Relaxed crystal structures

Mn2VGe (F-43m), relaxed in r2SCAN:
{"group": "F-43m", "cell": {"a": 6.121}, "sites": [["Mn", "4a", 0, 0, 0], ["Mn", "4c", 0.25, 0.25, 0.25], ["V", "4b", 0.5, 0.5, 0.5], ["Ge", "4d", 0.75, 0.75, 0.75]]}
